Relaxed surfaces of HgPAs (P41212)

Miller indices refer to the conventional cell with roughly a = 5.4 Å, c = 20.3 Å. A slab's termination, or an adsorbate's site, needn't be the most stable one. Unless it was free, the lattice is the bulk crystal's, which may come from another functional.

A (113) slab (32 As, 32 Hg and 32 P atoms), relaxed in r2SCAN with the first 36 atoms held:
96
Lattice="7.7297 0 0 3.8648 23.1874 0 0 0 27.1544" pbc="T T F"
P 5.74 3.831 11.262
As 3.793 5.128 11.471
As 7.646 5.091 11.463
Hg 2.853 8.873 11.495
P 8.114 9.308 11.815
P 3.481 17.684 12.189
P 5.854 14.843 12.27
As 3.937 22.004 12.29
As 7.813 22.03 12.318
Hg 1.93 0.81 12.369
Hg 5.8 12.358 12.448
Hg 8.742 18.179 12.406
Hg 5.8 2.131 13.131
Hg 9.66 13.679 13.211
Hg 4.877 19.497 13.173
As 3.948 15.647 13.262
As 7.802 15.672 13.29
P 9.719 22.834 13.309
P 7.345 19.993 13.39
P 8.114 5.181 13.764
Hg 2.853 5.617 14.084
As 3.793 9.361 14.108
As 7.646 9.398 14.116
P 5.74 10.659 14.317
P 1.876 1.898 14.609
As 3.781 3.159 14.81
As 7.657 3.196 14.818
Hg 6.718 6.94 14.842
P 4.249 7.376 15.162
P 7.345 15.752 15.536
P 9.719 12.91 15.617
As 7.802 20.072 15.637
As 3.948 20.098 15.665
Hg 9.66 22.065 15.716
Hg 1.935 10.426 15.795
Hg 4.877 16.247 15.753
P 7.899 8.74 6.978
As 3.857 13.285 7.528
Hg 2.323 9.548 7.817
As 7.559 6.738 7.921
Hg 6.221 10.218 7.949
As 3.704 7.1 8.062
As 7.583 12.727 8.052
P 5.949 14.118 8.054
P 1.831 5.828 8.182
As 3.626 0.69 8.539
P 4.019 11.217 8.483
P 7.446 19.551 8.577
P 9.721 16.85 8.714
As 0.132 0.617 8.833
Hg 9.684 14.432 9.254
Hg 5.31 20.36 9.426
Hg 5.648 1.966 9.558
Hg 8.524 21.607 9.7
Hg 1.959 3.929 9.809
Hg 5.751 15.899 9.838
As 3.822 17.694 9.896
As 7.891 17.712 9.856
P 1.975 1.464 9.962
P 11.175 21.868 10.027
P 4.205 7.106 10.358
As 7.673 11.337 10.721
As 3.773 11.297 10.812
Hg 6.588 7.581 10.889
P 9.625 12.586 11.021
Hg 5.85 11.987 16.426
Hg 8.846 17.509 16.381
P 5.848 21.014 16.616
As 3.89 13.787 16.657
As 7.882 13.776 16.685
Hg 1.64 0.488 16.816
P 3.495 18.064 16.774
P 4.301 3.214 17.12
As 7.785 7.335 17.432
As 3.786 7.326 17.467
Hg 6.884 3.548 17.631
P 1.943 8.69 17.647
P 5.671 0.068 17.88
Hg 2.467 4.624 17.937
As 3.765 1.325 18.314
Hg 5.736 8.871 18.283
As 7.538 1.164 18.608
P 8.071 5.497 18.742
Hg 5.941 19.527 18.658
P 5.928 11.241 18.889
P 3.473 13.859 18.941
As 7.976 17.874 19.032
As 3.796 18.014 19.066
Hg 9.475 21.134 19.087
Hg 1.835 10.595 19.312
Hg 8.626 14.215 19.384
Hg 5.372 15.321 19.554
As 4.049 11.893 20.063
P 9.694 18.969 20.166
As 7.572 11.83 20.364
P 7.45 16.174 20.5

A (113) slab (32 As, 32 Hg and 32 P atoms), relaxed in r2SCAN with the first 36 atoms held:
96
Lattice="7.7297 0 0 3.8648 23.1874 0 0 0 27.1544" pbc="T T F"
P 5.74 3.831 11.262
As 3.793 5.128 11.471
As 7.646 5.091 11.463
Hg 2.853 8.873 11.495
P 8.114 9.308 11.815
P 3.481 17.684 12.189
P 5.854 14.843 12.27
As 3.937 22.004 12.29
As 7.813 22.03 12.318
Hg 1.93 0.81 12.369
Hg 5.8 12.358 12.448
Hg 8.742 18.179 12.406
Hg 5.8 2.131 13.131
Hg 9.66 13.679 13.211
Hg 4.877 19.497 13.173
As 3.948 15.647 13.262
As 7.802 15.672 13.29
P 9.719 22.834 13.309
P 7.345 19.993 13.39
P 8.114 5.181 13.764
Hg 2.853 5.617 14.084
As 3.793 9.361 14.108
As 7.646 9.398 14.116
P 5.74 10.659 14.317
P 1.876 1.898 14.609
As 3.781 3.159 14.81
As 7.657 3.196 14.818
Hg 6.718 6.94 14.842
P 4.249 7.376 15.162
P 7.345 15.752 15.536
P 9.719 12.91 15.617
As 7.802 20.072 15.637
As 3.948 20.098 15.665
Hg 9.66 22.065 15.716
Hg 1.935 10.426 15.795
Hg 4.877 16.247 15.753
P 7.859 8.701 6.921
As 3.847 13.26 7.512
Hg 2.251 9.544 7.803
As 7.529 6.693 7.882
Hg 6.165 10.155 7.902
As 3.663 7.101 8.063
P 5.944 14.068 8.057
P 1.801 5.824 8.224
As 7.559 12.636 8.163
P 3.978 11.19 8.458
As 3.649 0.657 8.574
P 7.436 19.527 8.563
P 9.715 16.839 8.719
As 0.127 0.607 8.828
Hg 9.701 14.423 9.266
Hg 5.312 20.349 9.426
Hg 5.665 1.936 9.583
Hg 8.564 21.512 9.712
Hg 5.765 15.874 9.826
Hg 1.953 3.906 9.853
As 3.827 17.668 9.894
As 7.884 17.69 9.867
P 1.981 1.433 9.951
P 11.181 21.861 10.028
P 4.198 7.105 10.351
As 7.687 11.373 10.738
As 3.791 11.279 10.794
Hg 6.594 7.577 10.873
P 9.659 12.58 11.029
Hg 5.85 11.975 16.438
Hg 8.851 17.506 16.377
P 5.849 21.008 16.62
As 3.892 13.783 16.656
As 7.879 13.774 16.683
Hg 1.674 0.461 16.797
P 3.498 18.066 16.777
P 4.307 3.227 17.12
As 7.791 7.333 17.416
As 3.789 7.34 17.469
Hg 6.897 3.575 17.62
P 1.942 8.696 17.649
P 5.69 0.084 17.876
Hg 2.468 4.634 17.936
As 3.776 1.334 18.309
Hg 5.772 8.863 18.288
As 7.56 1.183 18.571
Hg 5.94 19.523 18.667
P 8.078 5.508 18.756
P 5.928 11.238 18.9
P 3.471 13.851 18.939
As 7.97 17.874 19.02
As 3.786 18.022 19.072
Hg 9.481 21.142 19.078
Hg 1.85 10.603 19.316
Hg 8.632 14.224 19.376
Hg 5.366 15.313 19.555
As 4.052 11.896 20.075
P 9.676 18.973 20.16
As 7.577 11.832 20.36
P 7.446 16.169 20.489

A (103) slab (24 As, 24 Hg and 24 P atoms), relaxed in r2SCAN with the first 26 atoms held:
72
Lattice="5.4657 0 0 0 25.9247 0 0 0 26.647" pbc="T T F"
As 5.458 21.442 11.11
As 2.725 8.368 11.304
Hg 3.382 5.755 11.713
Hg 4.817 10.19 11.806
Hg 4.813 16.712 11.756
As 2.623 1.059 12.26
P 3.868 12.437 12.316
As 0.11 14.05 12.283
P 1.598 25.004 12.8
Hg 0.653 2.843 12.868
P 1.054 8.643 12.851
As 2.741 19.742 13.25
P 4.411 21.313 13.21
P 1.678 5.04 13.437
As 0.008 6.612 13.397
P 4.331 1.349 13.847
P 3.787 17.71 13.796
Hg 3.386 23.511 13.779
P 1.135 13.917 14.331
As 2.843 12.303 14.364
As 5.356 25.294 14.387
Hg 2.084 16.163 14.841
Hg 2.08 9.641 14.891
Hg 0.649 20.598 14.934
As 5.458 17.985 15.343
As 2.725 4.911 15.537
As 2.368 11.985 6.696
Hg 3.43 9.911 7.75
Hg 4.356 13.4 7.799
As 2.672 4.457 7.903
P 3.794 15.888 7.907
As 0.274 17.178 7.86
P 1.449 2.566 8.335
Hg 4.638 19.396 8.403
P 1.028 12.178 8.585
As 2.77 23.196 8.772
Hg 0.832 6.124 8.87
P 4.197 24.781 9.128
P 1.752 8.465 9.163
As 0.14 10.089 9.229
Hg 3.253 1.233 9.4
P 4.3 4.777 9.628
P 3.645 21.245 9.706
As 2.945 15.731 10.043
P 1.156 17.249 10.038
As 5.365 2.797 10.125
Hg 2.083 13.112 10.641
Hg 1.997 19.489 10.703
Hg 0.363 24.169 10.848
Hg 3.096 2.184 15.799
Hg 4.73 6.864 15.944
Hg 4.816 13.241 16.006
As 2.632 23.557 16.522
P 3.889 9.104 16.609
As 0.213 10.622 16.604
P 0.912 5.109 16.941
P 1.567 21.576 17.019
Hg 0.52 25.121 17.247
As 2.872 16.265 17.418
P 1.464 1.572 17.519
P 4.485 17.888 17.484
Hg 3.565 20.229 17.777
As 0.037 3.157 17.875
P 3.761 14.175 18.062
Hg 1.905 6.957 18.244
P 4.182 23.787 18.312
P 1.062 10.466 18.74
As 5.405 21.896 18.744
As 3.007 9.175 18.787
Hg 1.623 12.953 18.848
Hg 0.697 16.442 18.897
As 5.1 14.368 19.951

A (101) slab (16 As, 16 Hg and 16 P atoms), relaxed in r2SCAN:
48
Lattice="5.4657 0 0 0 20.811 0 0 0 24.4845" pbc="T T F"
As 0.235 15.858 7.174
P 1.688 14.321 7.813
Hg 1.577 18.05 7.774
P 3.235 4.125 7.964
As 5.369 20.237 8.084
As 2.843 9.979 8.16
Hg 1.013 11.93 8.4
Hg 1.853 6.104 8.578
P 3.73 18.806 8.993
As 5.098 4.419 9.247
Hg 1.981 2.43 9.287
P 1.757 8.449 9.495
P 4.421 10.949 9.649
Hg 4.684 16.59 9.71
As 2.647 14.702 9.87
P 1.005 0.213 9.956
As 0.009 9.302 10.846
As 2.7 19.614 10.871
Hg 3.492 7.485 11.127
P 1.014 15.646 11.209
P 4.4 5.145 11.355
Hg 3.507 12.554 11.371
Hg 4.733 0.422 11.745
As 2.708 3.679 11.927
As 5.441 14.08 12.557
Hg 2 17.338 12.739
Hg 0.774 5.206 13.114
P 1.667 12.615 13.13
P 3.747 2.114 13.275
Hg 0.759 10.275 13.357
As 2.741 8.457 13.639
As 5.433 18.957 13.613
P 3.738 17.546 14.528
As 5.38 3.058 14.614
Hg 1.951 1.169 14.774
P 1.688 6.811 14.835
P 4.49 9.31 14.989
As 2.365 13.341 15.238
Hg 4.714 15.33 15.198
P 0.997 19.765 15.491
Hg 4.585 11.656 15.906
Hg 3.746 5.829 16.084
As 0.11 7.78 16.324
As 2.636 18.334 16.4
P 0.502 13.635 16.521
P 4.421 3.438 16.671
Hg 4.31 20.521 16.711
As 2.967 1.901 17.31

A (111) slab (24 As, 24 Hg and 24 P atoms), relaxed in r2SCAN with the first 27 atoms held:
72
Lattice="7.7297 0 0 3.8648 20.449 0 0 0 25.2616" pbc="T T F"
P 5.854 7.049 10.601
As 3.781 10.859 10.87
As 7.657 10.897 10.865
P 1.876 9.602 11.093
P 7.345 1.816 11.228
Hg 4.877 2.355 11.272
Hg 1.012 3.852 11.565
P 3.481 4.391 11.608
P 9.605 17.054 11.744
As 3.781 15.797 11.967
As 7.657 15.759 11.971
P 5.854 19.607 12.235
As 0.084 0.242 12.909
As 3.937 0.275 12.927
P 4.249 11.697 13.014
Hg 5.795 7.11 13.127
Hg 6.718 12.213 13.174
Hg 5.8 17.318 13.217
Hg 1.935 8.608 13.415
Hg 2.853 13.712 13.458
Hg 9.66 18.815 13.505
P 8.114 14.228 13.617
As 3.937 5.201 13.705
As 7.813 5.235 13.723
P 1.989 6.319 14.396
As 7.646 10.129 14.665
As 3.793 10.166 14.66
As 5.596 12.393 6.98
As 7.895 11.648 7.074
P 3.67 2.397 7.158
P 6.028 10.277 7.341
Hg 5.578 3.9 7.545
P 7.538 5.382 7.624
Hg 1.71 3.778 7.671
P 5.524 17.857 7.968
P 9.77 20.388 8.233
As 3.661 16.583 8.255
As 7.441 16.91 8.333
As 4.059 1.086 9.038
As 7.711 1.18 9.034
P 8.152 12.48 9.286
Hg 6.865 14.645 9.471
Hg 9.712 18.374 9.621
Hg 5.822 19.923 9.612
Hg 5.804 9.361 9.727
Hg 2.777 13.139 9.684
As 4.079 5.793 9.79
P 4.312 15.026 9.806
As 7.69 5.794 9.892
Hg 2.047 7.377 10.051
P 5.731 8.909 14.768
P 3.435 1.144 15.028
Hg 0.882 1.478 15.206
P 7.334 3.661 15.399
P 5.768 16.289 15.545
Hg 4.816 3.175 15.658
As 3.845 14.987 15.703
As 7.579 14.888 15.825
P 9.724 19.094 15.993
Hg 9.495 16.649 16.137
Hg 5.639 18.622 16.537
Hg 5.92 7.401 16.686
Hg 2.472 5.449 16.817
As 7.842 20.167 16.794
P 7.89 10.686 16.915
Hg 9.87 12.151 16.945
Hg 5.999 12.259 17.066
As 11.399 20.198 17.092
As 7.832 4.288 17.561
P 4.023 13.636 17.567
As 4.39 4.269 18.074
P 6.187 5.731 18.373

A (111) slab (24 As, 24 Hg and 24 P atoms), relaxed in r2SCAN with the first 27 atoms held:
72
Lattice="7.7297 0 0 3.8648 20.449 0 0 0 25.2616" pbc="T T F"
P 5.854 7.049 10.601
As 3.781 10.859 10.87
As 7.657 10.897 10.865
P 1.876 9.602 11.093
P 7.345 1.816 11.228
Hg 4.877 2.355 11.272
Hg 1.012 3.852 11.565
P 3.481 4.391 11.608
P 9.605 17.054 11.744
As 3.781 15.797 11.967
As 7.657 15.759 11.971
P 5.854 19.607 12.235
As 0.084 0.242 12.909
As 3.937 0.275 12.927
P 4.249 11.697 13.014
Hg 5.795 7.11 13.127
Hg 6.718 12.213 13.174
Hg 5.8 17.318 13.217
Hg 1.935 8.608 13.415
Hg 2.853 13.712 13.458
Hg 9.66 18.815 13.505
P 8.114 14.228 13.617
As 3.937 5.201 13.705
As 7.813 5.235 13.723
P 1.989 6.319 14.396
As 7.646 10.129 14.665
As 3.793 10.166 14.66
As 5.578 12.367 6.969
As 7.883 11.641 7.066
P 3.669 2.385 7.168
P 6.029 10.249 7.32
Hg 5.572 3.891 7.563
P 7.537 5.363 7.637
Hg 1.704 3.756 7.682
P 5.532 17.86 7.982
P 9.783 20.387 8.227
As 3.668 16.58 8.251
As 7.442 16.903 8.35
As 4.07 1.072 9.044
As 7.718 1.18 9.035
P 8.147 12.473 9.277
Hg 6.854 14.629 9.47
Hg 9.722 18.364 9.61
Hg 5.827 19.927 9.616
Hg 5.804 9.363 9.713
Hg 2.772 13.134 9.676
As 4.086 5.789 9.785
P 4.308 15.021 9.807
As 7.697 5.805 9.899
Hg 2.061 7.383 10.04
P 5.732 8.907 14.773
P 3.46 1.15 15.032
Hg 0.943 1.568 15.139
P 7.321 3.666 15.415
P 5.772 16.296 15.547
Hg 4.782 3.201 15.746
As 3.854 14.99 15.701
As 7.583 14.899 15.825
P 9.722 19.111 15.994
Hg 9.515 16.652 16.121
Hg 5.64 18.648 16.503
Hg 5.951 7.401 16.694
Hg 2.472 5.517 16.826
As 7.829 20.163 16.799
P 7.892 10.691 16.914
Hg 9.874 12.152 16.94
As 11.395 20.223 17.044
Hg 6.003 12.264 17.064
As 7.897 4.283 17.546
P 4.025 13.638 17.564
As 4.382 4.354 18.107
P 6.249 5.718 18.364
